Relaxed structures from a DFT study of the aqueous equilibrium [B(OH)3] + H2O2 ⇌ [B(HO2)(OH)2] + H2O; ligand, in any protonation state: peroxide

They can include metastable forms and fragments. Learned potentials proposed many of the starting structures.

A dissolved species (1 B, 3 H and 4 O atoms, singlet), relaxed in B3LYP-D4 in a continuum of water:
8
pbc="F F F"
B 0.249 -0.062 0.562
O 0.367 0.518 -0.704
O -0.453 -0.162 -1.676
O 1.014 0.467 1.557
O -0.576 -1.104 0.835
H 1.575 1.208 1.281
H -1.07 -1.393 0.05
H -1.106 0.526 -1.904

A dissolved species (1 B, 3 H and 4 O atoms, singlet), relaxed in B3LYP-D4 in a continuum of water:
8
pbc="F F F"
B 0.207 -0.486 -0.125
O -0.341 1.787 -0.28
O 0.658 0.779 -0.517
O -1.005 -0.703 0.446
O 1.107 -1.476 -0.373
H 0.803 -2.355 -0.102
H -1.516 0.118 0.546
H 0.087 2.336 0.405

A dissolved species (1 B, 3 H and 4 O atoms, singlet), relaxed in B3LYP-D4 in a continuum of water:
8
pbc="F F F"
B -0.132 0.389 -0.076
O 0.997 -1.689 -0.103
O 0.836 -0.408 0.534
O -0.861 -0.067 -1.126
O -0.303 1.639 0.443
H 0.277 1.849 1.191
H -1.498 0.585 -1.457
H 0.685 -2.296 0.594

A dissolved species (1 B, 3 H and 4 O atoms, singlet), relaxed in B3LYP-D4 in a continuum of water:
8
pbc="F F F"
B 0.003 0.357 0.006
O 0.305 -1.925 0.473
O 0.618 -0.568 0.846
O -0.782 -0.065 -1.02
O 0.289 1.646 0.35
H -0.125 2.315 -0.216
H -1.169 0.651 -1.546
H 0.862 -2.411 1.107

A dissolved species with 12 outer waters (1 B, 27 H and 16 O atoms, singlet), relaxed in B3LYP-D4 in a continuum of water:
44
pbc="F F F"
B 0.623 0.576 -0.958
O -0.121 1.458 -1.743
O -1.041 0.787 -2.627
O 1.57 1.134 -0.154
O 0.467 -0.771 -0.96
H 1.676 2.129 -0.223
H -0.282 -1.173 -1.466
H -1.915 0.959 -2.17
O 1.902 3.754 -0.242
H 2.263 4.04 -1.094
H 0.99 4.148 -0.199
O -0.302 -4.486 -0.509
H 0.33 -3.935 0.018
H 0.257 -5.064 -1.049
O -0.629 4.704 0.001
H -1.179 3.932 0.285
H -1.012 4.989 -0.842
O 3.996 -2.684 0.688
H 4.432 -2.979 1.502
H 4.06 -1.696 0.704
O -3.181 -1.184 0.007
H -2.595 -0.883 0.745
H -2.597 -1.669 -0.618
O 1.255 -2.669 0.85
H 2.238 -2.775 0.804
H 1.048 -1.973 0.184
O -3.248 1.187 -1.197
H -4.1 1.399 -1.608
H -3.346 0.286 -0.77
O -1.47 -2.405 -1.822
H -1.764 -2.615 -2.721
H -1.079 -3.237 -1.449
O 4.009 0.055 0.617
H 4.215 0.477 1.465
H 3.126 0.409 0.363
O 0.781 -0.827 2.846
H 1.431 -0.128 2.676
H 0.996 -1.532 2.188
O -1.751 -0.02 2.039
H -0.83 -0.253 2.3
H -1.723 0.898 1.7
O -2.107 2.56 0.876
H -2.8 2.923 1.448
H -2.591 2.153 0.114
